Relaxed structures: Im-3m Na(110) on P63/mmc WB2(0001)

5 cells of Na(110) on 8 of WB2(0001), with [1-10] along [11-20]; the film is strained by +1.6% and −0.4% in the plane and +0.0% along its normal. The learned potential PET-MAD placed the film on the substrate, for up to three pairs of terminations. DFT then relaxed up to 6 Å on each side of the interface, with the rest of the substrate held and the rest of the film rigid, and the same atoms of each slab alone.

The interface (B64Na20W32), relaxed in r2SCAN+rVV10:
116
Lattice="-6.0117 0 0 3.0059 -10.4126 0 0 0 38.4" pbc="T T F"
W -3.005 -8.676 7.534
W 0.001 -8.676 7.534
W -1.502 -6.073 7.534
W 1.504 -6.073 7.534
W -3.005 -3.47 7.534
W 0.001 -3.47 7.534
W -4.508 -0.867 7.534
W -1.502 -0.867 7.534
B -1.501 -9.545 9.024
B 1.505 -9.545 9.024
B -3.004 -6.942 9.024
B 0.002 -6.942 9.024
B -4.507 -4.338 9.024
B -1.501 -4.338 9.024
B -3.004 -1.735 9.024
B 0.002 -1.735 9.024
B -3.005 -8.677 9.67
B 0.001 -8.677 9.67
B -1.502 -6.074 9.67
B 1.503 -6.074 9.67
B -3.005 -3.47 9.67
B 0.001 -3.47 9.67
B -4.508 -0.867 9.67
B -1.502 -0.867 9.67
W -1.502 -9.545 11.263
W 1.504 -9.545 11.263
W -3.005 -6.942 11.263
W 0.001 -6.942 11.263
W -4.508 -4.339 11.263
W -1.502 -4.339 11.263
W -3.005 -1.736 11.263
W 0.001 -1.736 11.263
B -3.006 -8.677 12.838
B 0 -8.677 12.838
B -1.503 -7.809 12.838
B 1.503 -7.809 12.838
B -1.503 -6.074 12.838
B 1.503 -6.074 12.838
B -3.006 -5.206 12.838
B 0 -5.206 12.838
B -3.006 -3.471 12.838
B 0 -3.471 12.838
B -4.509 -2.603 12.838
B -1.503 -2.603 12.838
B -4.509 -0.868 12.838
B -1.503 -0.868 12.838
B -3.006 0 12.838
B 0 0 12.838
W -1.503 -9.545 14.431
W 1.503 -9.545 14.431
W -3.006 -6.942 14.431
W 0 -6.942 14.431
W -4.509 -4.339 14.431
W -1.503 -4.339 14.431
W -3.006 -1.735 14.431
W 0 -1.735 14.431
B -3.008 -8.68 16.034
B -0.002 -8.68 16.034
B -1.505 -6.075 16.037
B 1.5 -6.075 16.037
B -3.008 -3.474 16.039
B -0.004 -3.473 16.04
B -4.512 -0.872 16.037
B -1.505 -0.872 16.038
B -1.503 -9.549 16.657
B 1.501 -9.548 16.658
B -3.007 -6.941 16.659
B -0.002 -6.943 16.66
B -4.511 -4.338 16.662
B -1.505 -4.339 16.663
B -3.008 -1.739 16.661
B -0.001 -1.738 16.663
W -3.002 -8.678 18.213
W -0.002 -8.68 18.211
W -1.503 -6.075 18.217
W 1.501 -6.072 18.221
W -3.009 -3.472 18.221
W 0.001 -3.472 18.221
W -4.506 -0.872 18.216
W -1.508 -0.872 18.221
B 0.003 -10.406 19.845
B 3.002 -10.407 19.806
B -1.501 -9.543 19.82
B 1.507 -9.544 19.8
B -1.502 -7.816 19.824
B 1.509 -7.811 19.801
B 0.002 -6.95 19.84
B -3.008 -6.948 19.807
B -3.011 -5.216 19.84
B 0 -5.219 19.835
B -4.51 -4.342 19.833
B -1.506 -4.345 19.848
B -4.512 -2.598 19.847
B -1.504 -2.6 19.831
B -3.007 -1.727 19.834
B -0.004 -1.728 19.837
Na 0.027 -3.603 21.978
Na -2.979 -3.335 21.977
Na 0.66 -8.672 22.079
Na -1.804 -6.437 22.055
Na -4.817 -0.499 22.056
Na 1.3 -6.455 24.917
Na -1.706 -0.461 24.921
Na -1.719 -8.665 25.14
Na -1.684 -4.489 25.241
Na -4.692 -2.429 25.241
Na 1.292 -8.664 28.185
Na -1.714 -6.582 28.185
Na 1.292 -4.499 28.185
Na -1.714 -2.417 28.185
Na -4.72 -0.334 28.185
Na -1.714 -8.66 31.14
Na 1.292 -6.578 31.14
Na -1.714 -4.495 31.14
Na -4.72 -2.413 31.14
Na -1.714 -0.33 31.14

The strained slab of Im-3m Na(110) alone (Na20), relaxed in r2SCAN+rVV10:
20
Lattice="-6.0117 0 0 3.0059 -10.4126 0 0 0 22.4" pbc="T T F"
Na 1.303 -8.667 6.79
Na -1.705 -6.582 6.797
Na -4.707 -4.502 6.795
Na -1.702 -2.421 6.79
Na -4.71 -0.339 6.791
Na -1.71 -8.666 9.704
Na 1.297 -6.584 9.703
Na -1.705 -4.501 9.708
Na -4.713 -2.411 9.706
Na -1.706 -0.335 9.695
Na 1.29 -8.661 12.655
Na -1.716 -6.579 12.655
Na 1.29 -4.496 12.655
Na -1.716 -2.413 12.655
Na -4.722 -0.331 12.655
Na -1.716 -8.657 15.61
Na 1.29 -6.574 15.61
Na -1.716 -4.492 15.61
Na -4.722 -2.409 15.61
Na -1.716 -0.327 15.61

The interface (B64Na20W32), relaxed in r2SCAN+rVV10:
116
Lattice="-6.0117 0 0 3.0059 -10.4126 0 0 0 38.4" pbc="T T F"
B -3.005 -8.679 7.18
B 0.001 -8.679 7.18
B -1.501 -7.811 7.193
B 1.505 -7.811 7.193
B -1.502 -6.076 7.18
B 1.504 -6.076 7.18
B -3.004 -5.208 7.193
B 0.002 -5.208 7.193
B -3.005 -3.473 7.18
B 0.001 -3.473 7.18
B -4.507 -2.605 7.193
B -1.501 -2.605 7.193
B -4.508 -0.87 7.18
B -1.502 -0.87 7.18
B -6.01 -0.002 7.193
B -3.004 -0.002 7.193
W -1.5 -9.544 8.759
W 1.506 -9.544 8.759
W -3.003 -6.941 8.759
W 0.003 -6.941 8.759
W -4.506 -4.338 8.759
W -1.5 -4.338 8.759
W -3.003 -1.734 8.759
W 0.003 -1.734 8.759
B -3.006 -8.678 10.347
B 0 -8.678 10.347
B -1.503 -6.075 10.347
B 1.503 -6.075 10.347
B -3.006 -3.472 10.347
B 0 -3.472 10.347
B -4.509 -0.869 10.347
B -1.503 -0.869 10.347
B -1.503 -9.548 10.997
B 1.503 -9.548 10.997
B -3.006 -6.945 10.997
B 0 -6.945 10.997
B -4.509 -4.341 10.997
B -1.503 -4.341 10.997
B -3.006 -1.738 10.997
B 0 -1.738 10.997
W -3.006 -8.677 12.558
W 0 -8.677 12.558
W -1.503 -6.074 12.558
W 1.503 -6.074 12.558
W -3.006 -3.471 12.558
W 0 -3.471 12.558
W -4.509 -0.868 12.558
W -1.503 -0.868 12.558
B -1.503 -9.545 14.151
B 1.503 -9.545 14.151
B -1.503 -7.809 14.151
B 1.503 -7.809 14.151
B -3.006 -6.942 14.151
B 0 -6.942 14.151
B -3.006 -5.206 14.151
B 0 -5.206 14.151
B -4.509 -4.339 14.151
B -1.503 -4.339 14.151
B -4.509 -2.603 14.151
B -1.503 -2.603 14.151
B -3.006 -1.735 14.151
B 0 -1.735 14.151
B -3.006 0 14.151
B 0 0 14.151
W -3.007 -8.68 15.748
W -1.499 -6.074 15.75
W 0 -8.677 15.754
W 1.501 -6.074 15.752
W -3.008 -3.472 15.751
W 0.001 -3.472 15.752
W -4.508 -0.868 15.75
W -1.502 -0.867 15.751
B -1.504 -9.546 17.371
B 1.502 -9.544 17.376
B -3.003 -6.941 17.364
B 0.002 -6.942 17.38
B -4.509 -4.34 17.377
B -1.505 -4.337 17.372
B -3.004 -1.73 17.371
B 0.001 -1.74 17.373
B -3.007 -8.678 17.989
B -0.004 -8.675 18.003
B -1.498 -6.07 17.995
B 1.503 -6.075 17.998
B -3.011 -3.461 17.998
B 0 -3.479 17.997
B -4.513 -0.869 17.994
B -1.495 -0.863 17.999
W -1.52 -9.553 19.49
W 1.505 -9.533 19.501
W -2.993 -6.947 19.472
W 0.002 -6.941 19.51
W -4.501 -4.35 19.503
W -1.526 -4.33 19.49
W 0.005 -1.768 19.492
W -2.997 -1.703 19.488
Na -0.317 -8.886 22.298
Na -0.316 -4.856 22.293
Na -3.363 -2.849 22.309
Na -0.335 -0.507 22.293
Na -3.44 -6.83 22.389
Na -0.113 -2.714 25.335
Na -3.119 -0.632 25.334
Na -3.116 -8.958 25.39
Na -0.111 -6.876 25.39
Na -3.114 -4.796 25.411
Na -0.108 -8.962 28.427
Na -3.114 -6.879 28.427
Na -0.108 -4.797 28.427
Na -3.114 -2.714 28.427
Na -0.108 -0.632 28.427
Na -3.113 -8.958 31.383
Na -0.108 -6.875 31.383
Na -3.113 -4.793 31.383
Na -0.108 -2.71 31.383
Na -3.113 -0.628 31.383
